Relaxed surfaces of Co3CdN (Pm-3m)

Miller indices refer to the conventional cell with roughly a = 3.8 Å. A slab's termination, or an adsorbate's site, needn't be the most stable one. Unless it was free, the lattice is the bulk crystal's, which may come from another functional.

A (100) slab (3 Cd, 9 Co and 3 N atoms, net moment 12.8 μB), relaxed in r2SCAN with the first 5 atoms held:
15
Lattice="3.8217 0 0 0 3.8217 0 0 0 23.9342" pbc="T T F"
Cd 0 0 11.012
Co 1.911 1.911 11.012
Co 1.911 0 12.923
Co 0 1.911 12.923
N 1.911 1.911 12.923
Cd 0 0 6.892
Co 1.911 1.911 7.29
Co 1.911 0 9.063
Co 0 1.911 9.063
N 1.911 1.911 9.127
Cd 0 0 14.824
Co 1.911 1.911 14.859
Co 1.911 0 16.704
Co 0 1.911 16.704
N 1.911 1.911 16.763

A (111) slab (10 Cd, 30 Co and 10 N atoms, net moment 43.9 μB), relaxed in r2SCAN:
50
Lattice="5.4047 0 0 0 9.3611 0 0 0 25.4122" pbc="T T F"
N 0 0.017 7.401
Cd 0 3.133 7.956
Cd 2.702 7.733 8.026
Co 1.378 0.748 8.28
Co 4.026 0.748 8.28
Co 0 7.804 8.253
Co 2.702 3.247 8.402
Co 1.428 5.393 8.397
Co 3.976 5.393 8.397
N 0 6.232 9.345
N 2.702 1.599 9.35
Co 1.333 2.34 10.488
Co 4.072 2.34 10.488
Co 0 4.663 10.478
Co 1.364 7.004 10.454
Co 4.041 7.004 10.454
Cd 0 9.34 10.475
Co 2.702 9.339 10.454
Cd 2.702 4.672 10.615
N 0 3.139 11.61
N 2.702 7.777 11.566
Co 0 1.56 12.706
Cd 2.702 1.56 12.706
Cd 0 6.241 12.706
Co 2.702 6.241 12.706
Co 1.342 8.587 12.653
Co 4.062 8.587 12.653
Co 1.342 3.894 12.759
Co 4.062 3.894 12.759
N 2.702 4.704 13.846
N 0 9.342 13.802
Cd 2.702 7.809 14.797
Co 1.333 0.78 14.924
Co 4.072 0.78 14.924
Cd 0 3.141 14.937
Co 0 7.818 14.934
Co 2.702 3.142 14.959
Co 1.364 5.477 14.958
Co 4.041 5.477 14.958
N 2.702 1.522 16.062
N 0 6.249 16.068
Co 1.428 7.088 17.015
Co 3.976 7.088 17.015
Co 2.702 9.235 17.01
Co 1.378 2.373 17.132
Co 4.026 2.373 17.132
Co 0 4.677 17.16
Cd 2.702 4.748 17.386
Cd 0 9.348 17.456
N 0 3.104 18.011

A (110) slab (8 Cd, 24 Co and 8 N atoms, net moment 36.2 μB), relaxed in r2SCAN:
40
Lattice="5.4047 0 0 0 7.6433 0 0 0 25.1893" pbc="T T F"
Co 1.227 5.733 7.45
Co 4.177 5.733 7.45
Cd 0 0.241 8.283
Cd 0 3.58 8.283
Co 2.702 0.038 8.589
N 2.702 1.911 8.633
Co 2.702 3.783 8.589
N 2.702 5.733 8.598
Co 1.342 1.911 9.856
Co 4.063 1.911 9.856
Co 1.339 5.733 9.928
Co 4.065 5.733 9.928
Co 0 0.011 11.212
N 0 1.911 11.242
Co 0 3.811 11.212
N 0 5.733 11.238
Cd 2.702 3.828 11.27
Cd 2.702 7.637 11.27
Co 1.363 1.911 12.576
Co 4.042 1.911 12.576
Co 1.339 5.733 12.614
Co 4.065 5.733 12.614
Cd 0 0.006 13.92
Cd 0 3.815 13.92
N 2.702 5.733 13.947
N 2.702 1.911 13.952
Co 2.702 3.832 13.977
Co 2.702 7.633 13.977
Co 1.363 1.911 15.261
Co 4.042 1.911 15.261
Co 1.361 5.733 15.334
Co 4.044 5.733 15.334
N 0 1.911 16.591
Co 0 3.86 16.6
N 0 5.733 16.557
Co 0 7.605 16.6
Cd 2.702 4.063 16.907
Cd 2.702 7.402 16.907
Co 1.475 1.911 17.739
Co 3.93 1.911 17.739

A (211) slab (7 Cd, 21 Co and 7 N atoms, net moment 32.1 μB), relaxed in r2SCAN with the first 12 atoms held:
35
Lattice="5.4047 0 0 0 6.6193 0 0 0 25.3013" pbc="T T F"
Co 1.351 2.206 11.09
Co 4.053 2.206 11.09
N 0 1.103 11.871
Cd 0 4.413 11.871
Co 2.702 4.413 11.871
Co 1.351 0 12.651
Co 4.053 0 12.651
Co 0 2.206 13.431
Cd 2.702 2.206 13.431
N 2.702 5.516 13.431
Co 1.351 4.413 14.211
Co 4.053 4.413 14.211
Cd 2.702 4.297 7.005
Co 0 4.611 7.215
Co 1.453 6.556 8.075
Co 3.951 6.556 8.075
Cd 0 2.179 8.307
Co 2.702 2.006 8.769
N 0 5.526 8.814
Co 1.346 4.336 9.495
Co 4.059 4.336 9.495
Co 0 0.079 10.283
N 2.702 3.278 10.268
Cd 2.702 6.556 10.381
Cd 0 0.024 14.947
N 0 3.298 14.997
Co 2.702 6.605 14.998
Co 1.378 2.244 15.789
Co 4.026 2.244 15.789
N 2.702 1.163 16.536
Co 0 4.413 16.55
Cd 2.702 4.356 16.736
Co 1.375 0.015 17.218
Co 4.03 0.015 17.218
N 0 5.667 17.817
